Relaxed point defects in Pt2Si3 (P63/mmc)

Each is one defect in a periodic cell, named by the atoms that it adds and removes. Nearby atoms may have rearranged, and its site needn't be the most stable one. Unless it was free, the lattice is the bulk crystal's, which may come from another functional.

Tl in place of one Pt atom (Pt27Si42Tl), relaxed in r2SCAN:
70
Lattice="-9.7744 3.3859 0 1.9549 -10.1578 0 0 0 12.011" pbc="T T T"
Si 0.133 -9.122 0.551
Si -5.46 -5.917 0.727
Si -7.7 -2.1 0.712
Si -1.758 -5.755 0.758
Si -3.698 -2.355 0.797
Si 0.154 -2.294 0.781
Si -5.628 0.991 0.795
Pt -1.638 -7.989 1.615
Tl -7.384 -4.501 1.611
Pt -1.687 -1.077 1.646
Pt -3.621 -4.618 1.66
Pt 0.14 -4.52 1.673
Pt -5.6 -1.254 1.701
Pt -7.537 2.077 1.679
Si -1.934 -3.328 2.961
Si -3.97 -6.737 3.105
Si -3.958 0.035 3.088
Si -7.898 0.077 3.14
Si -0.137 -6.693 3.209
Si -0.196 -0.019 3.356
Si -5.823 -3.146 3.454
Pt -2.109 -7.842 4.316
Pt -7.936 -4.419 4.282
Pt -4.028 -4.461 4.383
Pt -0.158 -4.428 4.378
Pt -2.165 -1.13 4.352
Pt -6.051 -0.94 4.417
Pt -8.013 2.391 4.377
Si -0.105 -8.974 5.156
Si -2.061 -5.595 5.233
Si -7.945 -2.164 5.24
Si -0.131 -2.184 5.245
Si -5.963 -5.544 5.262
Si -4.075 -2.187 5.271
Si -6.012 1.295 5.262
Si -1.958 -7.784 6.745
Si -3.9 -4.391 6.812
Si -0.028 -4.387 6.799
Si -7.809 -4.344 6.754
Si -1.987 -1.014 6.772
Si -5.877 -0.934 6.825
Si -7.86 2.409 6.812
Pt 0.04 -8.861 7.56
Pt -5.862 -5.46 7.675
Pt -1.947 -5.518 7.658
Pt -7.806 -2.058 7.661
Pt -3.926 -2.106 7.674
Pt -0.019 -2.116 7.661
Pt -5.865 1.35 7.685
Si -3.979 0.079 8.768
Si 1.933 -10.126 8.897
Si 0.002 -6.734 8.891
Si -5.88 -3.301 8.904
Si -7.827 0.069 8.949
Si -3.928 -6.714 9.005
Si -1.976 -3.363 8.97
Pt -0.192 -9.338 10.202
Pt -5.917 -5.917 10.37
Pt -1.952 -5.833 10.358
Pt -7.875 -2.52 10.356
Pt -3.969 -2.52 10.38
Pt -0.022 -2.452 10.371
Pt -5.89 0.893 10.376
Si -7.964 -4.798 10.937
Si -1.971 -8.063 11.215
Si -3.886 -4.71 11.234
Si 0.011 -4.66 11.243
Si -1.975 -1.331 11.231
Si -5.851 -1.314 11.262
Si -7.795 2.032 11.271

Tl in place of one Si atom (Pt28Si41Tl), relaxed in r2SCAN:
70
Lattice="-9.7744 3.3859 0 1.9549 -10.1578 0 0 0 12.011" pbc="T T T"
Si -3.973 -2.314 0.744
Si -7.837 -2.174 0.744
Si -5.784 1.103 0.744
Si 0.017 -9.035 0.766
Si -5.878 -5.655 0.766
Si -1.955 -5.643 0.775
Si -0.004 -2.24 0.766
Pt -7.817 -4.376 1.6
Pt -2.076 -1.196 1.6
Pt -5.865 -1.129 1.646
Pt -7.701 2.185 1.6
Pt -1.92 -7.898 1.651
Pt -3.925 -4.546 1.651
Pt -0.02 -4.486 1.651
Si -3.899 -6.81 3.003
Si 0.028 -6.744 3.003
Si -5.877 -3.386 3.003
Si -1.993 -3.376 3.003
Si -7.814 0.011 3.003
Si -3.903 -0.01 3.003
Tl 0 0 3.003
Pt -1.92 -7.898 4.355
Pt -3.925 -4.546 4.355
Pt -0.02 -4.486 4.355
Pt -7.817 -4.376 4.405
Pt -2.076 -1.196 4.405
Pt -5.865 -1.129 4.359
Pt -7.701 2.185 4.405
Si 0.017 -9.035 5.239
Si -5.878 -5.655 5.239
Si -1.955 -5.643 5.23
Si -0.004 -2.24 5.239
Si -3.973 -2.314 5.261
Si -7.837 -2.174 5.261
Si -5.784 1.103 5.261
Si -1.924 -7.896 6.779
Si -7.818 -4.483 6.799
Si -3.921 -4.544 6.779
Si -0.019 -4.49 6.779
Si -5.865 -1.129 6.791
Si -1.983 -1.143 6.799
Si -7.793 2.24 6.799
Pt 0.017 -9.036 7.656
Pt -5.879 -5.655 7.656
Pt -1.955 -5.643 7.651
Pt -3.931 -2.286 7.661
Pt -7.834 -2.224 7.661
Pt -0.003 -2.239 7.656
Pt -5.829 1.124 7.661
Si -3.909 -6.773 9.008
Si 0.001 -6.771 9.008
Si -5.897 -3.395 9.008
Si -1.956 -3.386 9.008
Si -7.811 0.032 9.008
Si -3.886 -0.024 9.008
Si 0 0 9.008
Pt 0.017 -9.036 10.361
Pt -5.879 -5.655 10.361
Pt -1.955 -5.643 10.366
Pt -3.931 -2.286 10.355
Pt -7.834 -2.224 10.355
Pt -0.003 -2.239 10.361
Pt -5.829 1.124 10.355
Si -1.924 -7.896 11.238
Si -7.818 -4.483 11.217
Si -3.921 -4.544 11.238
Si -0.019 -4.49 11.238
Si -5.865 -1.129 11.225
Si -1.983 -1.143 11.217
Si -7.793 2.24 11.217
